Relaxed point defects in Y2SiO5 (C2/c)

Each is one defect in a periodic cell, named by the atoms that it adds and removes. Nearby atoms may have rearranged, and its site needn't be the most stable one. Unless it was free, the lattice is the bulk crystal's, which may come from another functional.

Al in place of one Si atom (AlO120Si23Y48, charge -1), relaxed in r2SCAN:
192
Lattice="1.6584 10.1085 8.8229 -1.6584 10.1085 -8.8229 -14.431 0 -0.0022" pbc="T T T"
O -12.106 10.562 -8.258
O -2.498 9.432 -7.927
O -8.368 10.092 -7.574
Y -4.618 9.28 -7.372
O -14.121 9.106 -7.275
O -4.402 11.54 -7.255
Si -12.558 9.487 -7.12
Si -7.968 9.496 -6.109
Al -15.172 12.877 -6.081
O -8.944 8.176 -5.992
O -6.409 9.106 -5.961
O -1.804 11.479 -6.021
Y -1.491 9.294 -5.869
O -13.501 12.475 -5.921
Y -8.688 12.652 -5.862
O -4.964 6.709 -5.651
O -4.948 13.469 -5.668
O -12.148 10.05 -5.646
O -10.828 6.092 -5.318
O -3.63 9.436 -5.315
O -10.787 12.841 -5.293
O -1.201 7.187 -4.965
O -8.403 10.57 -4.964
O -1.267 14.001 -4.855
Y -10.929 8.381 -4.704
Y -3.685 11.761 -4.734
Y -12.381 5.091 -4.109
Y -5.168 8.457 -4.11
Y -12.371 11.835 -4.122
Y -5.16 15.195 -4.108
O -7.684 6.28 -3.856
O -7.677 13.021 -3.851
O -14.891 9.65 -3.85
O -12.485 7.374 -3.509
O -5.267 10.744 -3.507
O -12.468 14.132 -3.489
O -3.935 6.749 -3.163
O -11.142 10.109 -3.153
O -3.962 13.478 -3.146
Y -7.394 4.203 -2.958
Y -14.618 7.574 -2.963
Y -7.391 10.941 -2.957
Y -14.62 14.33 -2.975
O -2.478 4.357 -2.882
O -14.378 5.307 -2.853
O -9.693 7.716 -2.854
O -2.469 11.097 -2.859
O -9.684 14.477 -2.856
O -7.162 8.674 -2.823
O -14.357 12.042 -2.803
O -7.15 15.413 -2.822
Si -0.912 3.982 -2.744
Si -8.127 7.347 -2.707
Si -0.904 10.723 -2.706
Si -8.124 14.091 -2.709
Si -10.742 3.982 -1.7
Si -3.534 7.351 -1.7
Si -10.743 10.714 -1.693
Si -3.537 14.086 -1.694
Si -10.74 17.457 -1.701
O -4.507 1.933 -1.587
O -11.722 5.297 -1.584
O -4.504 8.675 -1.582
O -11.706 12.039 -1.559
O -4.504 15.413 -1.577
Y -4.258 4.201 -1.462
O -9.178 4.367 -1.548
O -1.971 7.73 -1.549
Y -4.261 10.948 -1.466
O -9.177 11.093 -1.544
O -1.974 14.466 -1.542
Y -4.259 17.678 -1.454
O -9.176 17.837 -1.549
Y -11.486 7.567 -1.447
Y -11.474 14.302 -1.449
O -0.508 3.351 -1.301
O -0.509 16.856 -1.252
O -7.717 6.751 -1.245
O -0.517 10.126 -1.236
O -7.725 13.493 -1.243
O -6.386 4.014 -0.911
O -13.61 7.405 -0.913
O -6.39 10.756 -0.9
O -13.596 14.118 -0.881
O -6.391 17.49 -0.899
O -11.174 2.905 -0.559
O -3.982 6.28 -0.557
O -11.178 16.381 -0.559
O -11.185 9.645 -0.544
O -3.982 13.021 -0.544
Y -6.498 1.723 -0.302
Y -13.733 5.062 -0.296
Y -6.495 8.467 -0.303
Y -13.711 11.832 -0.313
Y -6.494 15.199 -0.304
Y -13.714 18.566 -0.301
Y -7.933 5.014 0.31
Y -0.72 8.39 0.312
Y -7.944 11.755 0.304
Y -0.722 15.123 0.303
Y -7.943 18.497 0.307
Y -0.706 1.676 0.352
O -3.251 3.833 0.547
O -10.448 7.203 0.551
O -3.263 10.575 0.554
O -10.449 13.935 0.559
O -3.257 17.305 0.558
O -8.03 2.735 0.907
O -0.845 6.124 0.899
O -8.047 9.467 0.91
O -0.84 12.829 0.898
O -8.044 16.201 0.902
O -13.997 3.426 1.194
O -6.707 6.731 1.249
O -6.712 13.46 1.248
O -13.915 16.818 1.237
O -13.931 10.11 1.264
O -5.259 2.392 1.539
Y -10.185 2.544 1.472
O -12.462 5.77 1.546
Y -2.962 5.913 1.451
Y -10.179 9.276 1.46
O -12.466 12.493 1.545
Y -2.965 12.647 1.453
O -5.259 15.849 1.548
Y -10.175 16.014 1.453
O -9.922 4.817 1.586
O -2.727 8.182 1.579
O -5.262 9.125 1.554
O -9.932 11.542 1.587
O -2.721 14.913 1.584
O -9.931 18.27 1.564
Si -3.694 2.762 1.692
Si -10.899 6.137 1.699
Si -3.697 9.503 1.699
Si -10.902 12.866 1.701
Si -3.696 16.232 1.701
Si -6.306 6.134 2.714
Si -13.531 9.5 2.725
Si -6.312 12.868 2.715
Si -13.527 16.231 2.709
O -7.275 4.812 2.831
O -0.072 8.179 2.833
O -7.284 11.547 2.836
O -0.067 14.905 2.823
O -4.744 5.753 2.868
O -11.964 9.125 2.869
O -4.748 12.489 2.867
Y 0.173 12.632 2.944
O -11.961 15.853 2.86
Y 0.177 5.865 2.97
Y -7.044 9.28 2.963
Y -7.043 16.019 2.957
O -10.485 6.739 3.159
O -3.291 10.099 3.164
O -10.505 13.461 3.167
O -1.969 6.108 3.505
O -9.174 9.466 3.515
O -1.955 12.83 3.505
O -6.748 7.204 3.859
O 0.462 10.569 3.877
O -6.752 13.943 3.857
Y -9.271 5.016 4.113
Y -2.056 8.386 4.102
Y -9.28 11.755 4.113
Y -2.056 15.125 4.098
Y -10.735 8.461 4.726
Y -3.502 11.827 4.718
O -13.236 13.031 4.923
O -13.185 6.332 4.953
O -6.022 9.648 4.968
O -3.607 7.385 5.321
O -10.827 10.761 5.326
O -3.608 14.12 5.308
O -9.479 6.762 5.653
O -2.274 10.123 5.659
O -9.478 13.498 5.654
Y -5.732 7.568 5.866
Y -12.957 10.972 5.893
O -0.813 7.722 5.957
O -12.718 8.703 6.025
O -8.032 11.095 5.96
O -5.498 12.042 5.994
Si 0.758 7.366 6.111
Si -6.468 10.718 6.112
Si -1.876 10.717 7.128
O -10.056 8.667 7.242
O -0.315 11.089 7.29
Y -9.812 10.932 7.384
O -6.067 10.123 7.577
O -11.936 10.753 7.936
O -2.336 9.645 8.266

Sb in place of one Si atom (O60SbSi11Y24, charge +1), loosely relaxed in r2SCAN:
96
Lattice="-5.5571 0 8.8217 -7.2155 10.1085 -0.0011 -7.2155 -10.1085 -0.0011" pbc="T T T"
Y -8.059 -8.531 0.222
Y -7.987 -1.652 0.281
Y -7.901 5.026 0.317
O -10.366 0.391 0.523
O -3.148 3.77 0.523
O -3.368 -2.971 0.567
O -8.021 -3.931 0.927
O -7.946 2.747 0.881
O -8.111 9.427 0.877
O -6.923 -6.744 1.091
O -6.707 0.029 1.24
O -6.705 6.793 1.28
Y -10.005 2.474 1.389
Y -10.146 -4.238 1.459
O -12.494 -0.896 1.533
Y -3.018 -0.905 1.475
O -5.209 2.399 1.516
O -5.272 -4.575 1.615
O -9.987 -1.969 1.614
O -2.742 1.369 1.597
O -9.892 4.768 1.558
Si -10.912 -0.613 1.695
Si -3.641 2.738 1.686
Si -10.934 6.03 1.705
Si -6.33 -0.558 2.715
Sb -13.505 2.82 2.747
Si -6.283 6.12 2.711
O -11.944 -4.387 2.848
O -7.368 -1.824 2.837
O -7.267 4.81 2.767
Y -14.319 -0.969 2.931
O -4.801 -1.048 2.873
O -14.607 1.311 2.868
O -11.714 2.441 2.853
Y -6.949 2.579 2.949
Y -7.032 -3.995 2.984
O -10.449 -6.764 3.142
O -10.499 0.011 3.147
O -10.542 6.655 3.159
O -9.162 -4.014 3.51
O -9.078 2.717 3.491
O -9.223 9.371 3.51
O -13.959 -2.973 3.894
O -6.701 0.527 3.861
O -6.908 -6.068 4.009
Y -9.366 -8.543 4.142
Y -9.347 -1.735 4.097
Y -9.241 5.01 4.084
Y -10.714 -5.047 4.717
Y -10.6 1.735 4.738
Y -10.786 8.379 4.731
O -5.889 -3.715 4.948
O -13.284 -0.468 4.896
O -5.902 2.983 4.909
O -10.844 -9.538 5.339
O -10.843 -2.763 5.322
O -10.783 4.009 5.312
O -9.536 -6.777 5.691
O -9.506 -0.052 5.658
O -9.475 6.73 5.662
O -12.749 1.991 5.76
Y -12.958 -2.494 5.872
O -8.037 -2.44 5.931
Y -5.718 0.887 5.866
O -15.259 0.98 5.948
Y -12.884 4.31 5.945
O -7.999 4.329 5.904
O -12.706 -4.769 6.04
Si -13.677 0.646 6.021
Si -13.646 -6.116 6.073
Si -6.464 -2.732 6.118
O -5.54 -1.379 6.079
Si -9.089 -6.168 7.143
Si -16.299 -2.77 7.125
Si -9.099 0.563 7.107
O -7.545 0.967 7.218
O -10.056 1.905 7.185
O -10.061 -4.837 7.261
O -14.748 -2.334 7.275
O -17.305 -1.477 7.253
O -14.734 4.318 7.286
Y -9.818 -2.56 7.357
Y -17.025 0.795 7.382
Y -9.744 4.191 7.357
O -13.272 -6.769 7.512
O -13.2 0.083 7.485
O -13.268 6.707 7.553
O -11.954 -9.452 7.935
O -11.954 -2.688 7.932
O -11.885 4.02 7.917
O -16.688 -3.867 8.266
O -9.534 -0.476 8.273
O -16.722 2.866 8.299
Y -12.102 -4.964 8.466
Y -11.989 1.72 8.514
Y -12.072 8.487 8.503

Sb in place of one Si atom (O60SbSi11Y24, charge -1), loosely relaxed in r2SCAN:
96
Lattice="-5.5571 0 8.8217 -7.2155 10.1085 -0.0011 -7.2155 -10.1085 -0.0011" pbc="T T T"
Y -8.085 -8.424 0.281
Y -8.063 -1.582 0.292
Y -7.921 5.018 0.28
O -3.27 3.693 0.48
O -3.273 -2.978 0.557
O -10.344 0.336 0.558
O -8.03 -3.672 0.855
O -7.978 2.746 0.9
O -8.093 9.456 0.884
O -6.68 6.734 1.213
O -6.731 0.001 1.271
O -7.8 -6.083 1.481
O -5.263 -4.485 1.51
Y -9.998 -4.406 1.454
O -12.487 -0.92 1.531
Y -2.978 -0.909 1.479
O -5.265 2.334 1.522
Y -10.066 2.451 1.456
O -10.006 -2.043 1.626
O -2.775 1.352 1.595
O -9.912 4.748 1.581
Si -10.9 -0.681 1.726
Si -3.708 2.694 1.679
Si -10.919 6.042 1.686
Sb -13.38 2.873 2.199
Si -6.324 -0.598 2.738
Si -6.252 6.144 2.675
O -11.917 -4.39 2.805
O -14.601 1.413 2.791
O -7.249 4.838 2.816
Y -7.068 -4.217 2.939
O -7.31 -1.888 2.92
O -4.765 -1.024 2.869
Y -14.27 -0.802 2.942
O -11.66 2.282 2.982
Y -6.958 2.575 2.965
O -10.538 -6.782 3.128
O -10.464 -0.093 3.183
O -10.549 6.657 3.153
O -9.165 -4.065 3.546
O -9.047 2.699 3.534
O -9.189 9.391 3.522
O -13.887 -2.885 3.82
O -13.707 3.905 3.815
O -6.676 0.518 3.873
Y -9.272 -8.467 4.092
Y -9.296 -1.794 4.101
Y -9.251 4.976 4.083
Y -10.762 -5.048 4.71
Y -10.757 8.406 4.722
Y -10.633 1.697 4.752
O -13.234 -0.418 4.94
O -5.979 -3.779 4.954
O -5.9 2.97 4.95
O -10.797 -9.508 5.335
O -10.832 -2.792 5.32
O -10.766 3.997 5.319
O -9.483 -6.718 5.633
O -9.478 -0.075 5.684
O -9.489 6.712 5.656
Y -12.908 4.223 5.817
Y -12.942 -2.479 5.855
Y -5.694 0.866 5.88
O -15.247 1.008 5.943
O -8.004 4.299 5.937
O -12.748 -4.754 6.039
O -8.044 -2.427 5.977
O -5.527 -1.404 6.019
O -12.685 1.962 5.993
Si -13.648 -6.122 6.102
Si -6.471 -2.752 6.11
Si -13.674 0.66 6.079
Si -9.073 -6.154 7.116
Si -16.288 -2.794 7.119
Si -9.085 0.551 7.13
O -14.756 -2.296 7.2
O -10.046 1.882 7.233
O -14.728 4.384 7.233
O -10.096 -4.87 7.292
O -17.314 -1.51 7.267
O -7.527 0.972 7.257
Y -9.798 4.182 7.345
Y -9.833 -2.588 7.368
Y -17.015 0.766 7.391
O -13.279 0.065 7.545
O -13.243 -6.748 7.553
O -13.272 6.757 7.571
O -11.961 -9.441 7.929
O -11.96 -2.634 7.89
O -11.918 4.025 7.91
O -16.608 2.816 8.238
O -16.591 -3.91 8.261
O -9.505 -0.507 8.288
Y -12.208 -4.893 8.525
Y -12.035 1.73 8.493
Y -12.088 8.487 8.514

Sb in place of one Si atom (O60SbSi11Y24, charge -3), loosely relaxed in r2SCAN:
96
Lattice="-5.5571 0 8.8217 -7.2155 10.1085 -0.0011 -7.2155 -10.1085 -0.0011" pbc="T T T"
Y -7.974 5.016 0.229
Y -8.006 -1.668 0.309
Y -7.873 -8.327 0.37
O -10.386 0.401 0.536
O -3.386 3.836 0.476
O -3.184 -2.908 0.584
O -8.112 -3.8 0.83
O -8.011 2.735 0.906
O -7.986 9.493 0.886
O -6.703 6.683 1.191
O -6.72 -0.018 1.271
O -7.649 -6.191 1.445
Y -10.164 -4.248 1.398
O -10.012 -2.023 1.365
O -5.314 -4.238 1.498
Y -2.876 -0.797 1.478
O -2.687 1.478 1.519
O -5.245 2.329 1.55
Y -10.141 2.443 1.464
O -12.433 -0.99 1.557
O -10.001 4.777 1.608
Si -10.85 -0.662 1.69
Si -3.69 2.76 1.655
Si -10.945 6.136 1.7
Sb -13.055 3.036 2.277
Si -6.295 -0.649 2.721
O -14.432 1.539 2.682
Si -6.322 6.157 2.684
O -11.98 -4.353 2.836
O -4.711 -0.974 2.834
O -7.251 -1.974 2.863
Y -14.18 -0.667 2.946
O -11.666 1.682 2.928
O -7.292 4.834 2.854
Y -7.198 -4.487 2.974
Y -7 2.539 2.954
O -10.531 -6.689 3.1
O -10.251 -0.271 3.16
O -10.534 6.716 3.168
O -9.269 -3.972 3.46
O -9.095 2.709 3.519
O -9.085 9.456 3.473
O -13.933 -2.833 3.793
O -6.707 0.454 3.86
Y -8.969 -8.052 4.096
Y -9.311 4.997 4.072
Y -9.149 -1.83 4.176
O -7.67 -6.279 4.39
Y -10.757 -5.019 4.683
Y -10.607 1.634 4.736
Y -10.653 8.54 4.681
O -6.041 -3.894 4.93
O -6.007 2.918 4.944
O -13.195 -0.463 4.991
O -10.768 -9.435 5.283
O -10.847 3.967 5.25
O -10.788 -2.79 5.363
O -9.484 6.747 5.615
O -9.422 -0.056 5.736
Y -13.138 4.071 5.672
O -9.831 -6.764 5.842
Y -12.934 -2.532 5.833
O -5.482 -1.455 5.919
Y -5.663 0.838 5.864
O -15.182 1.049 5.928
O -12.751 -4.784 5.951
O -12.622 1.889 6.002
O -8.043 4.325 5.96
Si -13.686 -6.131 6.088
Si -6.412 -2.809 6.082
O -7.993 -2.452 6.052
Si -13.641 0.619 6.114
Si -16.295 -2.758 7.074
Si -9.139 -6.103 7.172
O -14.734 -2.371 7.191
O -17.251 -1.424 7.187
Si -9.028 0.603 7.177
O -14.795 4.459 7.219
Y -17.008 0.87 7.302
O -7.468 0.99 7.304
O -10.016 1.918 7.271
Y -9.913 4.216 7.292
O -10.097 -4.8 7.431
Y -9.827 -2.547 7.43
O -13.226 -6.722 7.532
O -13.3 0.052 7.596
O -13.182 6.771 7.557
O -11.906 -9.453 7.898
O -11.971 -2.651 7.882
O -12.014 3.98 7.862
O -16.758 -3.838 8.198
O -9.497 -0.459 8.319
O -16.516 2.829 8.263
Y -12.033 1.727 8.512
Y -12.009 8.486 8.52
Y -12.187 -4.927 8.558

Sb in place of one Si atom (O60SbSi11Y24, charge -2, atomic moments summing to 0.6 μB), loosely relaxed in r2SCAN:
96
Lattice="-5.5571 0 8.8217 -7.2155 10.1085 -0.0011 -7.2155 -10.1085 -0.0011" pbc="T T T"
Y -8.029 -1.616 0.29
Y -7.957 5.022 0.269
Y -8.025 -8.391 0.36
O -3.116 -2.965 0.507
O -3.281 3.721 0.492
O -10.387 0.381 0.593
O -8.065 -3.723 0.804
O -8.062 2.759 0.912
O -8.046 9.456 0.918
O -6.689 6.686 1.194
O -6.745 0.022 1.289
O -7.659 -6.121 1.402
Y -10.053 -4.341 1.425
O -5.263 -4.205 1.426
O -9.993 -2.055 1.499
Y -2.922 -0.901 1.499
O -5.304 2.39 1.545
Y -10.197 2.494 1.489
O -12.452 -0.983 1.568
O -2.809 1.367 1.6
O -9.95 4.786 1.612
Si -10.866 -0.693 1.738
Si -3.733 2.714 1.685
Si -10.895 6.131 1.654
Sb -13.194 2.908 2.123
Si -6.321 -0.602 2.741
Si -6.284 6.154 2.679
O -11.94 -4.365 2.812
O -14.645 1.473 2.755
Y -7.058 -4.305 2.879
O -7.275 -1.927 2.877
O -4.748 -0.968 2.87
O -7.275 4.841 2.86
Y -14.206 -0.671 2.962
O -11.791 1.771 3.012
Y -7.042 2.542 2.961
O -10.54 -6.755 3.124
O -10.506 6.753 3.116
O -10.329 -0.221 3.204
O -9.16 -4.067 3.508
O -9.15 2.701 3.522
O -9.151 9.444 3.539
O -13.902 -2.839 3.793
O -13.713 3.842 3.836
O -6.732 0.483 3.891
Y -9.236 -8.424 4.069
Y -9.207 -1.841 4.141
Y -9.295 4.998 4.077
Y -10.754 -5.039 4.685
Y -10.729 8.472 4.716
Y -10.669 1.613 4.765
O -6.007 -3.799 4.921
O -5.953 2.95 4.918
O -13.185 -0.406 4.996
O -10.8 -9.466 5.337
O -10.807 -2.811 5.318
O -10.796 3.977 5.304
O -9.461 -6.673 5.605
O -9.5 6.729 5.626
O -9.504 -0.112 5.748
Y -12.935 -2.493 5.823
Y -12.936 4.216 5.8
Y -5.709 0.872 5.908
O -15.243 1.01 5.932
O -8.025 4.302 5.932
O -12.756 -4.768 6
O -8.014 -2.438 6.021
O -5.512 -1.408 5.977
Si -13.666 -6.133 6.078
Si -6.435 -2.766 6.097
Si -13.679 0.663 6.12
O -12.684 1.961 6.067
Si -9.069 -6.127 7.094
Si -16.288 -2.797 7.092
O -14.745 -2.332 7.174
Si -9.089 0.545 7.181
O -14.733 4.431 7.222
O -10.1 -4.857 7.291
O -17.291 -1.499 7.25
O -7.533 0.962 7.282
O -10.061 1.869 7.282
Y -9.824 4.156 7.342
Y -9.825 -2.57 7.387
Y -17.015 0.78 7.393
O -13.226 -6.766 7.514
O -13.186 6.741 7.539
O -13.34 0.079 7.6
O -11.943 -9.483 7.911
O -11.965 -2.621 7.853
O -11.938 4.013 7.925
O -16.634 -3.913 8.221
O -16.592 2.828 8.193
O -9.509 -0.515 8.34
Y -12.197 -4.896 8.499
Y -12.086 1.752 8.517
Y -12.065 8.483 8.54

Sb in place of one Si atom (O60SbSi11Y24, atomic moments summing to 0.8 μB), loosely relaxed in r2SCAN:
96
Lattice="-5.5571 0 8.8217 -7.2155 10.1085 -0.0011 -7.2155 -10.1085 -0.0011" pbc="T T T"
Y -7.961 -8.476 0.29
Y -7.985 -1.676 0.288
Y -7.923 5.019 0.307
O -3.264 -2.939 0.547
O -10.344 0.388 0.521
O -3.227 3.8 0.511
O -8.057 -3.952 0.908
O -7.953 2.744 0.89
O -8.048 9.446 0.887
O -6.891 -6.662 1.149
O -6.694 6.737 1.234
O -6.717 0 1.251
Y -10.183 -4.23 1.438
Y -10.039 2.481 1.388
O -9.957 -1.998 1.522
O -12.446 -0.957 1.522
Y -2.953 -0.859 1.472
O -5.223 2.375 1.538
O -5.275 -4.397 1.568
O -2.714 1.413 1.572
O -9.943 4.776 1.585
Si -10.867 -0.642 1.683
Si -3.658 2.749 1.679
Si -10.92 6.1 1.693
Si -6.312 -0.59 2.718
O -11.747 1.924 2.71
Si -6.304 6.138 2.702
O -14.55 1.414 2.828
O -7.289 4.824 2.798
O -11.967 -4.378 2.857
O -7.307 -1.893 2.856
O -4.757 -1.006 2.859
Y -14.248 -0.834 2.934
Sb -13.376 2.955 2.858
Y -7.089 -4.118 2.974
Y -6.979 2.56 2.956
O -10.474 -6.736 3.131
O -10.499 6.717 3.143
O -10.397 -0.118 3.158
O -9.21 -3.986 3.492
O -9.112 2.711 3.49
O -9.166 9.444 3.508
O -13.955 -2.904 3.848
O -6.709 0.494 3.865
Y -9.264 -8.426 4.13
O -7.321 -6.172 4.149
Y -9.281 -1.766 4.124
Y -9.28 5.008 4.078
Y -10.729 -5.037 4.713
Y -10.632 1.67 4.693
Y -10.725 8.447 4.711
O -5.946 -3.783 4.923
O -13.237 -0.453 4.935
O -5.952 2.955 4.927
O -10.81 -9.489 5.316
O -10.829 -2.76 5.335
O -10.837 3.99 5.269
O -9.48 6.736 5.641
O -9.63 -6.777 5.746
O -9.478 -0.041 5.68
O -12.71 1.969 5.847
Y -12.952 -2.511 5.853
Y -5.705 0.87 5.872
Y -12.974 4.25 5.9
O -8.025 4.33 5.908
O -12.727 -4.778 6.005
O -8.019 -2.443 5.965
O -5.51 -1.411 6.028
O -15.232 1.004 5.961
Si -13.672 -6.122 6.081
Si -6.442 -2.761 6.096
Si -13.66 0.642 6.064
Si -16.298 -2.769 7.103
Si -9.074 0.587 7.129
Si -9.134 -6.153 7.171
O -14.742 -2.355 7.249
O -17.281 -1.455 7.222
O -10.044 1.918 7.211
O -10.074 -4.81 7.297
O -7.514 0.972 7.262
Y -9.798 4.194 7.33
O -14.774 4.316 7.306
Y -9.825 -2.541 7.374
Y -17.019 0.823 7.367
O -13.283 -6.747 7.529
O -13.222 0.065 7.528
O -13.235 6.694 7.533
O -11.931 -9.462 7.924
O -11.961 -2.682 7.918
O -11.932 4.009 7.894
O -16.724 -3.855 8.238
O -9.528 -0.459 8.288
O -16.759 2.879 8.326
Y -12.11 -4.965 8.482
Y -11.991 1.712 8.521
Y -12.046 8.464 8.504

B in place of one Si atom (BO60Si11Y24, charge +1), loosely relaxed in r2SCAN:
96
Lattice="-5.5571 0 8.8217 -7.2155 10.1085 -0.0011 -7.2155 -10.1085 -0.0011" pbc="T T T"
Y -7.939 -8.457 0.318
Y -7.917 -1.623 0.269
Y -7.934 4.99 0.335
O -10.456 0.483 0.541
O -3.292 -2.892 0.565
O -3.369 3.851 0.57
O -8.103 -4.396 0.771
O -8.077 2.701 0.931
O -8.007 9.492 0.909
O -6.692 6.697 1.247
O -7.738 -5.744 1.319
O -6.689 -0.011 1.255
O -5.25 -4.449 1.511
Y -10.289 -4.225 1.486
O -9.868 -1.945 1.518
O -12.416 -1.038 1.537
Y -2.937 -0.82 1.468
Y -10.231 2.558 1.494
O -2.702 1.465 1.589
O -5.273 2.34 1.61
O -9.925 4.815 1.598
Si -10.858 -0.625 1.671
Si -3.717 2.76 1.724
Si -10.917 6.124 1.701
O -7.22 -2.036 2.708
Si -6.292 -0.668 2.7
O -14.379 1.609 2.669
Si -6.331 6.13 2.731
O -11.976 -4.332 2.921
O -4.716 -0.969 2.883
Y -14.186 -0.766 2.942
O -12.072 2.312 2.901
O -7.279 4.793 2.861
Y -7.002 -4.363 2.983
Y -7.077 2.484 2.981
O -10.453 -0.036 3.142
B -13.409 2.531 3.127
O -10.518 -6.729 3.177
O -10.542 6.721 3.176
O -9.146 -3.994 3.466
O -9.209 2.722 3.515
O -9.103 9.525 3.499
O -13.995 -2.875 3.843
O -13.852 3.622 3.848
O -6.826 0.343 3.869
Y -9.234 -8.409 4.084
Y -9.2 -1.717 4.088
Y -9.27 5.016 4.121
Y -10.669 -5.001 4.727
Y -10.711 1.694 4.739
Y -10.648 8.489 4.718
O -6.09 -3.922 4.988
O -13.224 -0.455 4.978
O -6.051 2.842 4.976
O -10.803 -9.442 5.301
O -10.803 -2.698 5.308
O -10.815 4.01 5.329
O -9.469 -6.736 5.679
O -9.474 -0.006 5.698
O -9.453 6.75 5.67
Y -12.95 -2.571 5.832
Y -5.732 0.774 5.854
Y -12.942 4.148 5.89
O -12.664 -4.851 5.992
O -8.002 -2.363 5.958
O -5.442 -1.506 5.972
O -15.225 1.013 5.955
O -12.674 1.907 6.025
O -7.99 4.335 6.007
Si -13.645 -6.179 6.125
Si -6.453 -2.801 6.115
Si -13.672 0.61 6.126
Si -9.073 -6.121 7.135
Si -16.276 -2.747 7.132
Si -9.07 0.632 7.148
O -9.967 -4.739 7.165
O -17.228 -1.408 7.221
O -10.04 1.949 7.243
Y -9.797 -2.461 7.345
O -14.7 -2.41 7.295
O -7.499 0.992 7.309
O -14.719 4.273 7.327
Y -17.043 0.866 7.351
Y -9.81 4.221 7.366
O -13.151 -6.773 7.577
O -13.281 0.021 7.596
O -13.288 6.731 7.591
O -11.944 -9.481 7.925
O -11.959 -2.769 7.948
O -11.94 3.993 7.943
O -16.763 -3.794 8.281
O -9.521 -0.428 8.302
O -16.889 3.005 8.304
Y -11.897 -5.012 8.379
Y -12.033 1.744 8.546
Y -12.014 8.428 8.516

B in place of one Si atom (BO60Si11Y24, charge +3), loosely relaxed in r2SCAN:
96
Lattice="-5.5571 0 8.8217 -7.2155 10.1085 -0.0011 -7.2155 -10.1085 -0.0011" pbc="T T T"
Y -7.949 -8.474 0.3
Y -7.918 -1.594 0.257
Y -7.93 5.01 0.337
O -10.455 0.488 0.541
O -3.328 -2.887 0.575
O -3.328 3.862 0.586
O -8.106 -4.444 0.746
O -8.061 2.713 0.935
O -8.013 9.499 0.917
O -7.769 -5.7 1.335
O -6.677 0.008 1.254
O -6.686 6.708 1.26
O -5.275 -4.467 1.507
Y -10.329 -4.183 1.5
O -9.863 -1.925 1.53
O -12.419 -1.037 1.541
Y -2.972 -0.819 1.462
Y -10.223 2.562 1.459
O -2.698 1.471 1.596
O -5.263 2.353 1.605
O -9.936 4.819 1.576
Si -10.864 -0.612 1.674
Si -3.706 2.771 1.732
Si -10.939 6.117 1.702
O -7.22 -2.024 2.691
Si -6.293 -0.657 2.699
O -14.379 1.637 2.671
Si -6.338 6.127 2.741
O -11.986 -4.34 2.936
O -4.718 -0.957 2.9
O -12.08 2.289 2.883
O -7.287 4.79 2.851
Y -6.983 -4.287 3.022
Y -14.183 -0.794 2.951
Y -7.057 2.488 2.987
O -10.467 -0.016 3.144
B -13.405 2.536 3.109
O -10.517 -6.73 3.189
O -10.57 6.701 3.182
O -9.142 -3.977 3.446
O -9.227 2.75 3.5
O -9.117 9.527 3.495
O -13.802 3.652 3.8
O -14.021 -2.89 3.854
O -6.85 0.344 3.866
Y -9.257 -8.42 4.097
Y -9.197 -1.7 4.091
Y -9.25 5.048 4.13
Y -10.647 -4.998 4.725
Y -10.666 8.455 4.726
Y -10.706 1.666 4.753
O -6.085 -3.932 5.013
O -13.239 -0.468 4.975
O -6.05 2.827 4.986
O -10.807 -9.459 5.312
O -10.806 -2.7 5.305
O -10.797 3.985 5.332
O -9.42 -6.726 5.655
O -9.478 -0.011 5.704
O -9.45 6.745 5.677
Y -12.962 -2.583 5.832
Y -5.763 0.744 5.844
Y -12.94 4.141 5.901
O -12.642 -4.869 6
O -8.005 -2.359 5.952
O -5.438 -1.521 5.98
O -15.234 1.006 5.952
O -12.679 1.904 5.986
O -7.978 4.343 6.006
Si -13.638 -6.188 6.131
Si -6.461 -2.804 6.131
Si -13.679 0.607 6.116
Si -9.049 -6.125 7.125
O -9.94 -4.737 7.142
Si -16.275 -2.75 7.138
O -17.234 -1.415 7.227
Si -9.073 0.629 7.152
O -10.036 1.952 7.24
O -14.701 -2.405 7.307
Y -9.793 -2.448 7.341
O -7.502 0.989 7.309
O -14.696 4.251 7.342
Y -17.025 0.853 7.364
Y -9.775 4.219 7.376
O -13.155 -6.773 7.594
O -13.281 0.037 7.592
O -13.308 6.731 7.609
O -11.954 -9.508 7.918
O -11.968 -2.796 7.948
O -11.928 3.987 7.935
Y -11.847 -5.036 8.337
O -16.764 -3.796 8.289
O -9.536 -0.419 8.308
O -16.899 3.007 8.282
Y -12.015 1.727 8.536
Y -12.009 8.408 8.514
